Relaxed crystal structures

CaNi4Ga6 (P-6m2), relaxed in r2SCAN:
{"group": "P-6m2", "cell": {"a": 6.891, "c": 3.92}, "sites": [["Ca", "1a", 0, 0, 0], ["Ni", "1c", "1/3", "2/3", 0], ["Ni", "3k", 0.7878, 0.2122, 0.5], ["Ga", "3j", 0.5342, 0.4658, 0], ["Ga", "3k", 0.1982, 0.8018, 0.5]]}

NiGa4 (I4/mmm), relaxed in r2SCAN:
{"group": "I4/mmm", "cell": {"a": 3.919, "c": 10.875}, "sites": [["Ni", "2a", 0, 0, 0], ["Ga", "8g", 0, 0.5, 0.1308]]}

Ni4Cd2Ga3 (I4/mmm), relaxed in r2SCAN:
{"group": "I4/mmm", "cell": {"a": 2.941, "c": 28.208}, "sites": [["Ga", "2a", 0, 0, 0], ["Ga", "4e", 0, 0, 0.0991], ["Ni", "4e", 0, 0, 0.4521], ["Ni", "4e", 0, 0, 0.3566], ["Cd", "4e", 0, 0, 0.2079]]}

Ni4Hg2Ga3 (I4/mmm), relaxed in r2SCAN:
{"group": "I4/mmm", "cell": {"a": 2.948, "c": 28.685}, "sites": [["Ga", "2a", 0, 0, 0], ["Ga", "4e", 0, 0, 0.0969], ["Ni", "4e", 0, 0, 0.4528], ["Ni", "4e", 0, 0, 0.3592], ["Hg", "4e", 0, 0, 0.2058]]}

Ni4Ga3Sn2 (I4/mmm), relaxed in PBEsol:
{"group": "I4/mmm", "cell": {"a": 2.975, "c": 29.611}, "sites": [["Ga", "2a", 0, 0, 0], ["Ga", "4e", 0, 0, 0.0931], ["Ni", "4e", 0, 0, 0.4549], ["Ni", "4e", 0, 0, 0.364], ["Sn", "4e", 0, 0, 0.1976]]}

Ni4Ga4Sn (P4/nmm), relaxed in r2SCAN:
{"group": "P4/nmm", "origin": 2, "cell": {"a": 4.143, "c": 14.157}, "sites": [["Ni", "4f", 0.75, 0.25, 0.0997], ["Ni", "4f", 0.75, 0.25, 0.2977], ["Ga", "2c", 0.25, 0.25, -0.0001], ["Ga", "2c", 0.25, 0.25, 0.1976], ["Ga", "2c", 0.25, 0.25, 0.8021], ["Ga", "2c", 0.25, 0.25, 0.3951], ["Sn", "2c", 0.25, 0.25, 0.5861]]}

Ni2Rh2Ga3Sn2 (P4/nmm), relaxed in r2SCAN:
{"group": "P4/nmm", "origin": 2, "cell": {"a": 4.369, "c": 14.471}, "sites": [["Ga", "2a", 0.75, 0.25, 0], ["Ga", "4f", 0.75, 0.25, 0.1912], ["Sn", "4f", 0.75, 0.25, 0.3995], ["Ni", "2c", 0.25, 0.25, 0.0962], ["Rh", "2c", 0.25, 0.25, 0.2872], ["Rh", "2c", 0.25, 0.25, 0.9055], ["Ni", "2c", 0.25, 0.25, 0.7115]]}

Ni4CdGa3Pb (P4/nmm), relaxed in PBEsol:
{"group": "P4/nmm", "origin": 2, "cell": {"a": 4.227, "c": 14.526}, "sites": [["Ni", "4f", 0.75, 0.25, 0.0913], ["Ni", "4f", 0.75, 0.25, 0.2722], ["Ga", "2c", 0.25, 0.25, -0.0004], ["Ga", "2c", 0.25, 0.25, 0.1873], ["Ga", "2c", 0.25, 0.25, 0.8117], ["Cd", "2c", 0.25, 0.25, 0.3877], ["Pb", "2c", 0.25, 0.25, 0.5935]]}

Ni4ZnGa3Pb (P4/nmm), relaxed in PBEsol:
{"group": "P4/nmm", "origin": 2, "cell": {"a": 4.127, "c": 14.452}, "sites": [["Ni", "4f", 0.75, 0.25, 0.0959], ["Ni", "4f", 0.75, 0.25, 0.2856], ["Ga", "2c", 0.25, 0.25, -0.0003], ["Ga", "2c", 0.25, 0.25, 0.1936], ["Ga", "2c", 0.25, 0.25, 0.8049], ["Zn", "2c", 0.25, 0.25, 0.3827], ["Pb", "2c", 0.25, 0.25, 0.5804]]}

Ni4CdGa3Bi (P4/nmm), relaxed in PBEsol:
{"group": "P4/nmm", "origin": 2, "cell": {"a": 4.244, "c": 14.59}, "sites": [["Ni", "4f", 0.75, 0.25, 0.0908], ["Ni", "4f", 0.75, 0.25, 0.2713], ["Ga", "2c", 0.25, 0.25, -0.0001], ["Ga", "2c", 0.25, 0.25, 0.1858], ["Ga", "2c", 0.25, 0.25, 0.8139], ["Cd", "2c", 0.25, 0.25, 0.385], ["Bi", "2c", 0.25, 0.25, 0.5973]]}

Ni3Rh2CdGa4Pb (P4/nmm), relaxed in r2SCAN:
{"group": "P4/nmm", "origin": 2, "cell": {"a": 4.263, "c": 17.776}, "sites": [["Ni", "2a", 0.75, 0.25, 0], ["Rh", "4f", 0.75, 0.25, 0.1575], ["Ni", "4f", 0.75, 0.25, 0.3136], ["Ga", "2c", 0.25, 0.25, 0.0753], ["Ga", "2c", 0.25, 0.25, 0.9244], ["Ga", "2c", 0.25, 0.25, 0.2443], ["Ga", "2c", 0.25, 0.25, 0.7549], ["Cd", "2c", 0.25, 0.25, 0.4086], ["Pb", "2c", 0.25, 0.25, 0.5784]]}

Ni3Rh2AgGa4Bi (P4/nmm), relaxed in r2SCAN:
{"group": "P4/nmm", "origin": 2, "cell": {"a": 4.236, "c": 17.828}, "sites": [["Ni", "2a", 0.75, 0.25, 0], ["Rh", "4f", 0.75, 0.25, 0.1581], ["Ni", "4f", 0.75, 0.25, 0.3146], ["Ga", "2c", 0.25, 0.25, 0.0758], ["Ga", "2c", 0.25, 0.25, 0.9244], ["Ga", "2c", 0.25, 0.25, 0.2468], ["Ga", "2c", 0.25, 0.25, 0.7549], ["Ag", "2c", 0.25, 0.25, 0.4088], ["Bi", "2c", 0.25, 0.25, 0.5794]]}

Ni3Rh2AgGa4Bi (Cmcm), relaxed in r2SCAN:
{"group": "Cmcm", "cell": {"a": 4.225, "b": 35.978, "c": 4.231}, "sites": [["Ni", "4c", 0, 0.75, 0.25], ["Rh", "4c", 0, 0.8284, 0.25], ["Rh", "4c", 0, 0.6716, 0.25], ["Ni", "4c", 0, 0.9062, 0.25], ["Ni", "4c", 0, 0.5939, 0.25], ["Ga", "4c", 0, 0.2876, 0.25], ["Ga", "4c", 0, 0.2125, 0.25], ["Ga", "4c", 0, 0.3724, 0.25], ["Ga", "4c", 0, 0.1281, 0.25], ["Ag", "4c", 0, 0.4539, 0.25], ["Bi", "4c", 0, 0.041, 0.25]]}
